Relaxed structures from a DFT study of interstitial Si in SiO2 (P3221)

They can include metastable forms and reference structures, such as a clean host or a free molecule. Learned potentials proposed many of the starting structures, and made any amorphous part.

A periodic cell (O96Si49, charge +4), relaxed in HSE06:
145
Lattice="-12.4556 4.3147 0 -2.4911 -12.9442 0 7.4733 4.3147 10.9336" pbc="T T T"
Si -6.207 -10.654 0.049
Si -14.871 -8.47 0.009
Si -8.579 -6.434 0.003
Si -3.761 -6.408 0.029
Si -1.218 -2.106 0.051
O -7.158 -6.155 0.674
O -2.309 -6.111 0.732
O -11.935 -5.652 0.745
O -4.755 -1.868 0.686
O -12.234 2.887 0.721
O -4.843 -10.319 0.846
O -9.845 -1.972 0.792
O -7.254 2.605 0.782
O -12.423 -2.912 0.876
O -2.642 -11.64 1.048
O -7.281 -2.461 1.048
O -9.792 1.92 0.994
O -9.652 -6.825 1.149
O -4.799 1.788 1.111
O -4.726 -6.914 1.2
O -2.281 -2.392 1.155
Si -3.879 -10.995 1.933
Si -6.172 -6.63 1.86
Si -1.315 -6.636 1.85
Si -11.014 -6.427 1.884
Si -8.628 -2.291 1.873
Si -3.781 -2.301 1.877
Si -6.194 2.052 1.863
Si -11.063 2.202 1.882
O -11.783 -7.735 2.392
O 0.708 -3.446 2.404
O -6.7 -7.988 2.534
O -1.648 -8.024 2.537
O -4.132 -3.732 2.511
O -6.694 0.655 2.479
O -8.996 -3.668 2.599
O -2.007 0.658 2.632
O -0.766 -5.49 2.782
O -8.611 -1.066 2.903
O 1.447 -0.943 2.942
O -3.343 -9.929 2.983
O -6.077 -5.455 2.956
O -3.75 -1.196 3.036
O -6.055 3.153 3.023
O -10.876 -5.389 3.095
Si -5.115 -4.371 3.647
Si -0.041 -4.285 3.597
Si -7.637 0.018 3.615
Si -10.033 4.484 3.635
Si -7.617 -8.656 3.68
Si -2.57 -8.719 3.7
Si -9.915 -4.282 3.778
Si -2.849 -0.09 3.789
O -3.555 -7.576 4.235
O -1.101 -3.316 4.303
O -6.01 -3.203 4.3
O -8.561 1.159 4.279
O -8.56 -7.535 4.356
O -10.813 -3.109 4.407
O 1.525 1.204 4.454
O -3.746 0.998 4.553
O -9.029 3.724 4.616
O 0.974 -4.912 4.665
O -6.734 -0.699 4.735
O -4.223 -5.085 4.786
O -1.83 -0.819 4.8
O -4.166 3.615 4.79
O -1.635 -9.263 4.887
O -9.024 -4.981 4.908
Si -3.68 -6.467 5.409
Si -6.18 -2.046 5.409
Si -8.658 2.346 5.37
Si -8.621 -6.418 5.514
Si 1.416 -6.245 5.484
Si -1.281 -2.183 5.456
Si -3.729 2.268 5.55
Si 1.346 2.317 5.607
O -2.244 -6.172 6.069
O -4.756 -1.731 6.111
O -2.249 2.5 6.148
O -7.229 2.617 6.069
O -7.175 -6.251 6.199
O 0.129 -1.867 6.155
O -9.682 -1.611 6.306
O 2.737 2.598 6.382
O -4.686 -7.062 6.524
O 0.282 -6.72 6.521
O 2.694 -2.378 6.469
O -2.346 -2.722 6.553
O -7.215 -2.536 6.553
O -7.207 6.081 6.634
O 0.233 1.795 6.656
O -4.747 1.953 6.768
Si -6.095 -6.812 7.235
Si -1.165 -6.537 7.209
Si -3.757 -2.331 7.211
Si 1.278 -2.243 7.228
Si -8.58 -2.205 7.316
Si -6.265 2.15 7.252
Si -1.197 2.139 7.304
Si 3.852 2.008 7.386
O -4.459 -3.576 7.946
O -6.801 0.756 7.853
O -4.17 4.79 7.948
O -1.592 -7.9 7.959
O -9.131 -3.597 7.966
O 0.885 -3.625 7.962
O 3.354 0.643 8.06
O -1.791 0.86 8.125
O -1.085 -5.356 8.303
O 1.378 -1.083 8.346
O -5.901 -5.758 8.438
O -3.494 -1.204 8.365
O -1.06 3.317 8.388
O -6.248 3.239 8.474
O 4.152 -5.554 8.593
O 4.142 3.069 8.616
Si -5.11 -4.514 9.047
Si -0.099 -4.319 9.037
Si 2.406 -8.563 9.077
Si -2.514 -0.171 9.058
Si 2.325 -0.034 9.107
Si -7.55 0.083 9.091
Si -5.141 4.222 9.07
Si -0.041 4.364 9.074
O -1.03 -3.236 9.791
O 1.392 1.089 9.781
O -0.968 5.442 9.837
O -6.299 -3.753 9.903
O 3.903 -3.255 9.858
O -5.862 5.412 9.934
O 1.553 -7.575 9.955
O -3.735 0.707 10.006
O 0.814 -5.064 10.141
O -4.024 -4.956 10.135
O -1.606 -0.742 10.22
O -6.348 -0.295 10.169
O -4.234 3.413 10.168
O 0.899 3.635 10.159
O 6.116 3.764 10.247
O 3.209 -0.749 10.261
Si -4.995 -0.091 10.915
Si -3.686 2.161 10.924
Si 1.297 2.258 10.879
Si -1.11 6.632 10.895

A periodic cell (O96Si49, charge +2), relaxed in HSE06:
145
Lattice="-12.4556 4.3147 0 -2.4911 -12.9442 0 7.4733 4.3147 10.9336" pbc="T T T"
Si -11.18 -2.052 0.047
Si -6.142 -2.078 0.008
Si -1.272 -2.053 0.022
O -2.294 -6.279 0.412
O -12.335 2.902 0.484
O -4.803 -10.462 0.643
O -7.247 -6.157 0.695
O -12.246 -6.05 0.726
O -4.672 -1.951 0.709
O -9.768 -1.77 0.805
O -9.943 1.739 0.843
O -7.407 2.422 0.947
O -2.29 -11.157 1.034
O -4.831 1.813 1.046
O -9.753 -6.882 1.051
O -4.756 -6.901 1.065
O -12.273 -2.405 1.182
O -7.203 -2.381 1.199
O -2.115 -2.67 1.465
Si -11.295 2.22 1.538
Si -3.704 -10.869 1.747
Si -1.338 -6.537 1.678
Si -11.151 -6.578 1.781
Si -6.167 -6.625 1.791
Si -8.659 -2.253 1.855
Si -6.17 2.046 1.897
O 0.266 -3.398 1.97
Si -3.741 -2.247 1.962
O -6.643 -7.962 2.545
O -11.661 -7.94 2.475
O -1.68 0.73 2.514
O -1.744 -7.804 2.556
O -1.503 -5.186 2.592
O -9.079 -3.596 2.604
Si -1.169 -3.641 2.625
O -4.112 -3.602 2.708
O -6.513 0.655 2.694
O -3.573 -9.681 2.819
O 1.399 -1.107 2.774
O -10.949 -5.445 2.904
O -6 -5.436 2.872
O -3.566 -1.007 2.94
O -8.559 -1.034 3.023
O -5.994 3.184 3.013
Si -10.096 4.258 3.546
Si -2.636 -8.642 3.609
Si -7.569 -8.617 3.689
Si -10.055 -4.358 3.659
Si -5.111 -4.413 3.713
Si -2.622 0.113 3.659
Si -10.2 0.202 3.681
Si -7.402 -0.103 3.764
O -1.344 -3.02 4.071
O -11.042 -3.278 4.337
O -3.571 1.205 4.344
O -3.591 -7.647 4.429
O -8.531 -7.518 4.359
O -6.069 -3.337 4.422
O 1.416 0.954 4.351
O -8.502 0.882 4.526
O -1.655 -9.427 4.615
O -9.124 3.447 4.562
O -4.196 -5.126 4.81
O -9.141 -5.024 4.799
O 1.592 -5.044 4.81
O -1.709 -0.574 4.8
O -6.621 -0.875 4.893
O -4.158 3.694 4.85
Si -1.228 -2.007 5.353
Si 1.297 2.188 5.389
Si -3.708 -6.483 5.53
Si 1.512 -6.514 5.524
Si -8.655 -6.387 5.5
Si -8.627 2.26 5.5
Si -3.666 2.318 5.518
Si -6.089 -2.238 5.596
O 0.283 -1.942 5.906
O 2.746 2.457 6.038
O -7.193 2.528 6.133
O -2.279 -6.176 6.191
O -7.233 -6.1 6.202
O -4.633 -1.883 6.157
O -2.237 2.55 6.211
O -9.563 -2.368 6.303
O 0.266 -6.632 6.503
O 0.248 1.782 6.543
O -2.155 -2.525 6.556
O 2.735 -2.47 6.585
O -4.727 1.812 6.629
O -7.236 6.082 6.615
O -4.77 -6.924 6.655
O -7.041 -2.745 6.786
Si 1.246 -2.236 7.181
Si 3.759 2.075 7.225
Si -6.18 -6.557 7.336
Si -1.146 -6.537 7.268
Si -3.565 -2.276 7.305
Si -6.163 2.058 7.307
Si -1.142 2.086 7.3
Si -8.487 -2.553 7.475
O 0.799 -3.577 7.937
O -1.489 -7.942 7.982
O -4.035 -3.636 8.013
O -6.703 0.693 7.957
O 3.243 0.767 8.012
O -1.65 0.762 8.057
O -4.267 5.088 8.088
O 1.289 -0.991 8.207
O 3.836 3.33 8.235
O 3.988 -5.546 8.379
O -5.972 -5.382 8.418
O -1.067 -5.383 8.386
O -8.911 -3.825 8.377
O -3.464 -1.088 8.389
O -6.083 3.216 8.426
O -0.924 3.249 8.396
Si 2.265 -0.004 9.036
Si -5.015 -4.289 9.112
Si -0.133 -4.264 9.063
Si -7.618 -0.054 9.062
Si -2.58 0.029 9.146
Si 0.041 4.331 9.087
Si 2.238 -8.669 9.168
Si -5.147 4.298 9.162
O 1.342 -7.459 9.721
O 3.755 -3.347 9.677
O -1.076 -3.15 9.734
O -5.948 -3.165 9.787
O -0.883 5.449 9.785
O 1.358 1.047 9.866
O -3.551 1.082 9.9
O -6.118 5.325 9.983
O 3.173 -0.817 10.089
O -4.083 -4.982 10.237
O 0.784 -4.942 10.208
O -6.66 -0.655 10.212
O -4.157 3.607 10.222
O 0.955 3.622 10.227
O -1.649 -0.648 10.274
O 5.226 3.397 10.448
Si 3.684 -2.178 10.777
Si 1.236 -6.332 10.878
Si -1.196 -2.056 10.909
Si -6.164 -2.025 10.905
Si -1.195 6.556 10.902

A periodic cell (O96Si49, charge +1, net moment 1 μB), relaxed in HSE06:
145
Lattice="-12.4556 4.3147 0 -2.4911 -12.9442 0 7.4733 4.3147 10.9336" pbc="T T T"
Si -6.181 -10.729 0.029
Si -1.222 -2.03 0.031
Si -8.618 -6.447 0.074
Si -13.358 -6.717 0.391
O -2.342 -6.035 0.511
O -12.524 -2.995 0.608
O -4.754 -10.446 0.726
O -7.162 -6.103 0.662
O -4.882 -1.934 0.745
O -7.201 2.511 0.703
O -12.27 2.552 0.766
O -9.737 1.81 0.942
O -7.478 -2.431 0.953
O -10.085 -1.899 1.006
O -4.713 -6.774 1.143
O -2.326 -2.532 1.092
O -4.733 1.682 1.136
O -2.276 -11.188 1.181
O -12.091 -7.193 1.216
O -9.491 -6.988 1.32
Si -1.305 -6.58 1.598
Si -6.152 -6.557 1.841
Si -3.745 -2.305 1.823
Si -6.15 2.017 1.825
Si -11.064 2.181 1.768
Si -3.708 -10.899 1.86
Si -8.763 -2.265 1.891
Si -10.84 -6.916 2.178
O -1.803 -7.829 2.448
O -6.608 -7.94 2.516
O -0.668 -5.42 2.476
O -6.708 0.685 2.532
O -9.05 -3.66 2.628
O -4.158 -3.658 2.596
O -1.71 0.696 2.572
O -11.454 0.89 2.637
O -10.773 3.449 2.712
O -10.943 -5.457 2.865
O -3.597 -1.115 2.899
O -5.948 3.167 2.935
O -3.552 -9.719 2.952
O -6.071 -5.409 2.971
O -8.578 -1.089 2.965
O -8.53 4.864 3.27
Si 0.037 -4.359 3.503
Si -7.47 -8.707 3.644
Si -2.644 -8.582 3.627
Si -10.014 -4.412 3.681
Si -5.135 -4.315 3.699
Si -2.592 -0.109 3.653
Si -7.631 0.014 3.663
Si -9.973 4.323 3.795
O 1.535 1.239 4.228
O -1.058 -3.465 4.279
O -3.576 -7.506 4.369
O -10.998 -3.367 4.399
O -6.073 -3.202 4.394
O -8.564 1.123 4.369
O -8.367 -7.655 4.462
O -3.489 0.909 4.512
O 0.909 -5.15 4.586
O -1.572 -0.909 4.616
O -1.6 -9.217 4.675
O -3.969 3.497 4.662
O -9.091 -5.153 4.762
O -4.222 -5.011 4.831
O -6.688 -0.673 4.771
O 2.837 -0.865 5.083
Si 1.353 -6.443 5.426
Si -1.143 -2.265 5.372
Si 1.379 2.359 5.382
Si -8.601 -6.479 5.528
Si -3.687 -6.366 5.51
Si -6.164 -2.014 5.488
Si -3.642 2.164 5.502
Si -8.772 2.182 5.564
O 0.281 -2.045 6.098
O -9.674 -1.846 6.111
O -4.704 -1.737 6.115
O 2.795 2.598 6.112
O -7.333 2.682 6.102
O -2.235 -6.094 6.152
O -7.22 -6.147 6.282
O -2.279 2.386 6.322
O -2.249 -2.642 6.483
O -4.845 1.855 6.533
O 0.297 1.87 6.471
O 0.271 -6.772 6.568
O -7.227 6.021 6.602
O -4.708 -6.852 6.659
O 2.776 -2.759 6.748
O -7.178 -2.41 6.682
Si -3.63 -2.243 7.202
Si -6.263 2.189 7.196
Si -1.163 -6.569 7.262
Si 1.307 -2.356 7.314
Si -8.65 -2.203 7.304
Si -1.066 2.008 7.308
Si 3.807 2.084 7.264
Si -6.123 -6.578 7.377
O -1.623 -7.977 7.894
O -6.872 0.846 7.853
O 3.372 -7.876 8.043
O -4.198 -3.535 7.965
O -1.34 0.586 8.04
O 3.22 0.767 7.978
O 0.789 -3.655 8.098
O -4.083 5.004 8.119
O 1.397 -1.081 8.309
O -3.377 -1.049 8.267
O -1.073 -5.467 8.438
O 3.793 -5.307 8.387
O -0.957 3.161 8.43
O 3.989 3.25 8.359
O -6.078 3.294 8.358
O -6 -5.389 8.459
Si 4.528 -4.003 8.945
Si 2.403 -8.598 9.11
Si -5.036 -4.281 9.112
Si -2.404 -0.049 9.06
Si 2.235 0.083 9.05
Si -5.137 4.342 9.133
Si -0.038 4.326 9.06
Si -0.157 -4.368 9.177
O 3.544 -2.889 9.561
O -3.272 1.208 9.646
O 1.247 1.179 9.702
O -0.984 5.442 9.724
O 1.433 -7.514 9.796
O -6.044 5.454 9.838
O -1.106 -3.26 9.865
O -5.946 -3.204 9.922
O -4.01 -4.974 10.137
O 0.902 3.715 10.219
O 0.757 -5.04 10.319
O -1.769 -0.791 10.343
O 3.109 -0.485 10.294
O -7.032 -0.046 10.254
O -4.322 3.548 10.303
O 5.788 3.651 10.257
Si -5.471 -0.235 10.602
Si 3.626 -1.898 10.844
Si -3.711 2.182 10.829
Si 1.199 2.28 10.886
Si -1.112 6.588 10.85

A periodic cell (O96Si49, charge +4), relaxed in DD-r2SCAN (41.7% exact exchange):
145
Lattice="-12.2604 4.2471 0 -2.4521 -12.7414 0 7.3562 4.2471 10.7833" pbc="T T T"
Si -14.613 -8.302 0.019
Si -8.428 -6.309 0.014
Si -3.692 -6.27 0.038
Si -6.081 -10.451 0.066
Si -1.183 -2.051 0.063
O -6.999 -6.064 0.648
O -2.23 -5.989 0.689
O -11.716 -5.565 0.727
O -4.627 -1.819 0.65
O -7.059 2.575 0.713
O -11.992 2.853 0.691
O -4.686 -10.15 0.795
O -9.636 -1.934 0.751
O -12.192 -2.859 0.893
O -9.569 1.914 1.033
O -2.519 -11.45 1.101
O -7.105 -2.43 1.092
O -4.602 -6.793 1.231
O -9.46 -6.716 1.174
O -2.2 -2.355 1.19
O -4.648 1.784 1.173
Si -1.286 -6.533 1.825
Si -6.074 2.018 1.845
Si -3.789 -10.823 1.923
Si -6.057 -6.544 1.852
Si -10.837 -6.352 1.87
Si -8.473 -2.28 1.861
Si -3.705 -2.274 1.861
Si -10.868 2.16 1.865
O -11.604 -7.662 2.339
O 0.7 -3.423 2.333
O -6.614 0.63 2.415
O -6.602 -7.901 2.486
O -1.657 -7.922 2.463
O -8.886 -3.655 2.539
O -4.095 -3.696 2.458
O -1.995 0.622 2.547
O -0.781 -5.424 2.801
O -8.484 -1.089 2.913
O -3.335 -9.785 3.019
O -6.006 -5.4 2.967
O -3.708 -1.202 3.036
O 1.405 -0.961 2.957
O -5.999 3.093 3.021
O -10.738 -5.345 3.097
Si -0.054 -4.199 3.55
Si -7.529 -8.505 3.644
Si -5.064 -4.288 3.612
Si -7.537 0.03 3.573
Si -9.897 4.421 3.601
Si -2.55 -8.557 3.662
Si -9.797 -4.214 3.736
Si -2.823 -0.068 3.735
O -3.508 -7.393 4.163
O -1.094 -3.192 4.202
O -5.949 -3.104 4.219
O -8.457 1.183 4.191
O -8.447 -7.352 4.269
O -10.682 -3.018 4.306
O -3.703 1.048 4.448
O 1.484 1.25 4.36
O 0.939 -4.782 4.645
O -8.912 3.714 4.621
O -6.631 -0.626 4.712
O -1.609 -9.05 4.85
O -4.176 -4.945 4.771
O -1.808 -0.737 4.772
O -4.146 3.613 4.789
O -8.916 -4.85 4.895
Si -6.063 -1.974 5.345
Si -8.507 2.329 5.312
Si -3.606 -6.318 5.353
Si 1.402 -6.121 5.413
Si -1.23 -2.097 5.377
Si -8.467 -6.279 5.452
Si -3.663 2.265 5.488
Si 1.35 2.331 5.534
O -2.163 -6.041 5.972
O 0.194 -1.811 6.027
O -4.624 -1.69 5.999
O -2.18 2.487 6.046
O -7.061 2.561 5.959
O -7.01 -6.125 6.086
O -9.483 -1.59 6.187
O 2.753 2.578 6.269
O 2.71 -2.349 6.444
O -4.562 -6.934 6.483
O 0.321 -6.612 6.48
O -2.242 -2.653 6.495
O -7.044 -2.471 6.515
O 0.275 1.802 6.598
O -7.033 5.984 6.598
O -4.629 1.897 6.719
Si -5.985 -6.711 7.147
Si -1.134 -6.457 7.124
Si -3.669 -2.309 7.111
Si 1.275 -2.223 7.138
Si -8.431 -2.184 7.229
Si -6.149 2.081 7.161
Si -1.166 2.093 7.209
Si 3.815 1.967 7.297
O -6.706 0.698 7.731
O -1.598 -7.829 7.806
O -8.995 -3.571 7.84
O -4.379 -3.576 7.77
O 0.833 -3.604 7.816
O -4.133 4.693 7.804
O 3.279 0.607 7.919
O -1.769 0.788 7.949
O -1.084 -5.332 8.261
O -3.456 -1.236 8.307
O 1.331 -1.1 8.28
O -1.077 3.218 8.339
O -5.826 -5.696 8.376
O -6.164 3.148 8.385
O 4.046 -5.488 8.519
O 4.068 2.997 8.543
Si -5.042 -4.428 8.915
Si -0.121 -4.249 8.93
Si -2.483 -0.174 8.94
Si -5.083 4.159 8.945
Si 2.356 -8.424 8.968
Si 2.262 -0.019 8.99
Si -7.461 0.079 8.981
Si -0.071 4.301 8.958
O -1.041 -3.142 9.63
O 1.35 1.132 9.614
O -6.227 -3.634 9.718
O 3.815 -3.156 9.699
O -0.978 5.42 9.654
O 1.503 -7.41 9.792
O -3.686 0.721 9.849
O -5.794 5.363 9.768
O -3.984 -4.814 10.035
O 0.791 -4.922 10.062
O -1.582 -0.684 10.122
O -6.274 -0.258 10.066
O -4.172 3.398 10.054
O 0.853 3.636 10.08
O 3.133 -0.681 10.166
O 6.01 3.751 10.151
Si 1.294 2.258 10.744
Si -1.065 6.573 10.743
Si -4.911 -0.08 10.773
Si -3.607 2.15 10.774

A periodic cell (O96Si49, charge +2), relaxed in DD-r2SCAN (41.7% exact exchange):
145
Lattice="-12.2604 4.2471 0 -2.4521 -12.7414 0 7.3562 4.2471 10.7833" pbc="T T T"
Si -11.009 -1.987 0.048
Si -6.069 -2.008 0.007
Si -1.272 -1.989 0.025
O -2.228 -6.162 0.371
O -12.134 2.859 0.471
O -4.676 -10.291 0.598
O -7.081 -6.048 0.65
O -11.999 -5.948 0.671
O -4.599 -1.894 0.668
O -9.595 -1.72 0.777
O -9.762 1.728 0.86
O -7.24 2.388 0.884
O -2.203 -10.967 1.08
O -9.546 -6.754 1.106
O -4.637 -6.789 1.098
O -4.698 1.786 1.086
O -12.06 -2.369 1.196
O -7.078 -2.354 1.214
O -2.101 -2.626 1.444
Si -11.126 2.164 1.527
Si -3.637 -10.72 1.736
Si -1.32 -6.455 1.651
Si -10.971 -6.488 1.769
Si -6.063 -6.542 1.777
Si -8.533 -2.234 1.841
O 0.229 -3.379 1.899
Si -3.709 -2.22 1.925
Si -6.062 1.996 1.877
O -11.511 -7.851 2.405
O -1.683 0.67 2.444
O -6.577 -7.882 2.472
O -1.754 -7.735 2.472
O -8.985 -3.576 2.54
O -1.52 -5.134 2.58
O -4.098 -3.579 2.626
Si -1.176 -3.604 2.585
O -6.438 0.607 2.633
O -3.56 -9.579 2.848
O 1.319 -1.11 2.77
O -10.838 -5.389 2.92
O -5.945 -5.402 2.897
O -3.556 -1.023 2.939
O -8.448 -1.055 3.034
O -5.939 3.098 3.019
Si -9.985 4.2 3.498
Si -7.484 -8.482 3.645
Si -2.639 -8.496 3.569
Si -9.947 -4.283 3.626
Si -2.611 0.104 3.611
Si -10.037 0.217 3.628
Si -5.074 -4.333 3.673
Si -7.301 -0.107 3.732
O -1.33 -2.961 4.01
O -3.577 -7.451 4.319
O -8.426 -7.364 4.281
O -10.895 -3.168 4.269
O -6.018 -3.227 4.329
O 1.355 1.003 4.254
O -3.537 1.219 4.26
O -8.411 0.89 4.444
O -9.028 3.429 4.54
O -1.669 -9.211 4.619
O -4.162 -4.972 4.802
O -9.039 -4.907 4.776
O 1.554 -4.895 4.789
O -1.704 -0.549 4.759
O -4.113 3.674 4.816
O -6.53 -0.805 4.895
Si -1.192 -1.967 5.285
Si 1.284 2.194 5.325
Si -8.514 -6.261 5.436
Si -8.495 2.247 5.438
Si -3.596 2.304 5.445
Si 1.503 -6.366 5.464
Si -3.642 -6.336 5.458
Si -5.981 -2.178 5.533
O 0.319 -1.899 5.803
O 2.749 2.429 5.918
O -4.511 -1.858 6.037
O -7.044 2.477 6.011
O -2.195 -6.067 6.063
O -7.079 -5.986 6.086
O -2.155 2.513 6.086
O -9.348 -2.292 6.166
O 0.317 -6.521 6.492
O -2.073 -2.492 6.506
O 0.297 1.765 6.51
O -4.652 -6.801 6.605
O 2.725 -2.423 6.552
O -4.612 1.787 6.575
O -7.083 5.996 6.577
O -6.882 -2.701 6.739
Si 1.225 -2.221 7.096
Si 3.701 2.02 7.132
Si -6.077 -6.464 7.241
Si -1.122 -6.447 7.179
Si -3.494 -2.263 7.21
Si -6.059 2.005 7.206
Si -1.115 2.038 7.207
Si -8.341 -2.528 7.375
O -1.503 -7.855 7.836
O 0.748 -3.564 7.801
O -6.619 0.645 7.822
O 3.156 0.7 7.85
O -4.003 -3.617 7.871
O -1.647 0.71 7.911
O -4.233 4.974 7.931
O 1.22 -1.018 8.149
O -8.82 -3.808 8.208
O 3.716 3.226 8.184
O 3.903 -5.497 8.32
O -1.093 -5.334 8.325
O -3.435 -1.109 8.314
O -6.028 3.138 8.334
O -0.959 3.17 8.326
O -5.913 -5.329 8.354
Si -7.53 -0.044 8.949
Si 2.186 0.004 8.916
Si 2.159 -8.527 9.047
Si -4.976 -4.206 8.994
Si -0.171 -4.195 8.954
Si -2.567 0.032 9.026
Si -5.111 4.241 9.03
Si -0.011 4.282 8.962
O 3.662 -3.245 9.515
O 1.291 -7.295 9.558
O -5.899 -3.06 9.617
O -1.095 -3.061 9.586
O -0.917 5.436 9.589
O -3.521 1.111 9.73
O 1.298 1.098 9.681
O -6.072 5.293 9.803
O 3.082 -0.75 10.006
O -4.051 -4.832 10.145
O 0.743 -4.82 10.115
O -6.588 -0.589 10.123
O -4.136 3.598 10.114
O 0.876 3.631 10.138
O -1.649 -0.593 10.177
O 5.129 3.411 10.348
Si 3.627 -2.111 10.635
Si 1.231 -6.205 10.737
Si -1.176 6.496 10.746
Si -6.059 -1.957 10.765
Si -1.166 -1.993 10.774

A periodic cell (O96Si49, charge +1, net moment 1 μB), relaxed in DD-r2SCAN (41.7% exact exchange):
145
Lattice="-12.2604 4.2471 0 -2.4521 -12.7414 0 7.3562 4.2471 10.7833" pbc="T T T"
Si -6.07 -10.514 0.03
Si -1.182 -1.948 0.034
Si -8.479 -6.308 0.074
Si -13.13 -6.605 0.401
O -2.279 -5.896 0.476
O -7.014 -5.993 0.619
O -12.311 -2.939 0.596
O -7.011 2.515 0.634
O -4.638 -10.244 0.686
O -4.74 -1.876 0.677
O -12.016 2.544 0.705
O -7.301 -2.361 0.981
O -9.89 -1.852 0.959
O -9.504 1.847 0.978
O -2.228 -2.471 1.126
O -2.207 -11 1.225
O -11.862 -7.117 1.178
O -4.602 -6.637 1.16
O -4.605 1.663 1.156
O -9.296 -6.865 1.335
Si -1.287 -6.473 1.569
Si -10.863 2.162 1.744
Si -3.65 -10.727 1.844
Si -6.049 -6.454 1.817
Si -3.668 -2.274 1.795
Si -6.034 1.989 1.792
Si -8.609 -2.231 1.869
Si -10.649 -6.829 2.165
O -1.813 -7.728 2.368
O -6.645 0.666 2.441
O -6.509 -7.84 2.451
O -0.667 -5.359 2.488
O -4.123 -3.629 2.512
O -1.725 0.663 2.497
O -11.27 0.85 2.545
O -8.914 -3.633 2.556
O -10.648 3.388 2.74
O -10.793 -5.392 2.859
O -3.578 -1.126 2.904
O -5.867 3.099 2.93
O -3.532 -9.587 2.966
O -6.015 -5.337 2.965
O -8.472 -1.09 2.969
O -8.395 4.752 3.237
Si 0.017 -4.254 3.453
Si -7.385 -8.535 3.597
Si -2.635 -8.422 3.577
Si -9.888 -4.312 3.628
Si -5.091 -4.221 3.644
Si -2.604 -0.076 3.608
Si -7.548 0.05 3.603
Si -9.838 4.277 3.779
O -1.072 -3.315 4.149
O 1.512 1.288 4.155
O -8.281 -7.433 4.322
O -3.548 -7.32 4.274
O -10.86 -3.22 4.262
O -6.006 -3.074 4.283
O -8.471 1.181 4.258
O -3.5 0.988 4.386
O -1.592 -9.001 4.642
O 0.853 -4.974 4.596
O -1.606 -0.809 4.626
O -6.609 -0.575 4.735
O -3.963 3.538 4.681
O -8.999 -4.981 4.766
O -4.191 -4.865 4.801
O 2.77 -0.788 5.091
Si 1.334 -6.292 5.348
Si -1.135 -2.183 5.294
Si 1.384 2.385 5.316
Si -8.459 -6.319 5.447
Si -3.622 -6.214 5.434
Si -6.062 -1.919 5.398
Si -3.591 2.182 5.437
Si -8.637 2.182 5.494
O -2.159 -5.961 6.025
O 0.296 -1.999 5.982
O -9.486 -1.805 5.99
O -4.594 -1.663 5.98
O -7.188 2.64 6
O 2.812 2.603 6
O -7.053 -6.028 6.139
O -2.195 2.354 6.185
O -2.193 -2.615 6.414
O 0.354 1.877 6.429
O 0.305 -6.665 6.508
O -4.73 1.837 6.509
O -4.586 -6.722 6.606
O -7.027 -2.339 6.61
O -7.061 5.944 6.552
O 2.752 -2.721 6.669
Si -3.579 -2.209 7.088
Si -6.165 2.14 7.116
Si -1.139 -6.467 7.154
Si 1.283 -2.328 7.207
Si -8.504 -2.172 7.199
Si -1.031 1.974 7.207
Si 3.767 2.055 7.17
Si -6.021 -6.484 7.269
O -1.637 -7.87 7.732
O -6.79 0.802 7.734
O -4.209 -3.49 7.79
O 3.151 0.74 7.826
O -8.949 -3.537 7.891
O -1.321 0.551 7.898
O 0.746 -3.625 7.954
O -4.061 4.894 7.95
O -3.339 -1.058 8.181
O 1.346 -1.079 8.214
O 3.698 -5.248 8.303
O -6.035 3.217 8.294
O 3.906 3.179 8.296
O -1.086 -5.41 8.356
O -5.946 -5.34 8.384
O -0.975 3.094 8.35
Si 4.426 -3.944 8.835
Si -2.382 -0.032 8.931
Si 2.174 0.098 8.913
Si -0.063 4.275 8.925
Si 2.347 -8.438 8.988
Si -4.997 -4.202 8.975
Si -5.096 4.293 9.004
Si -0.192 -4.285 9.056
O 3.464 -2.816 9.426
O -3.231 1.244 9.462
O 1.208 1.21 9.535
O 1.399 -7.321 9.617
O -0.989 5.401 9.565
O -1.125 -3.153 9.695
O -5.972 5.438 9.665
O -5.884 -3.126 9.78
O -3.939 -4.841 9.981
O 5.321 -4.261 10.138
O 0.884 3.713 10.086
O 0.71 -4.901 10.222
O -1.765 -0.722 10.239
O 3.039 -0.434 10.161
O -4.278 3.547 10.187
O 5.675 3.664 10.165
Si -5.391 -0.212 10.473
Si 3.574 -1.83 10.696
Si -3.646 2.187 10.662
Si 1.207 2.288 10.726
Si -1.057 6.539 10.686
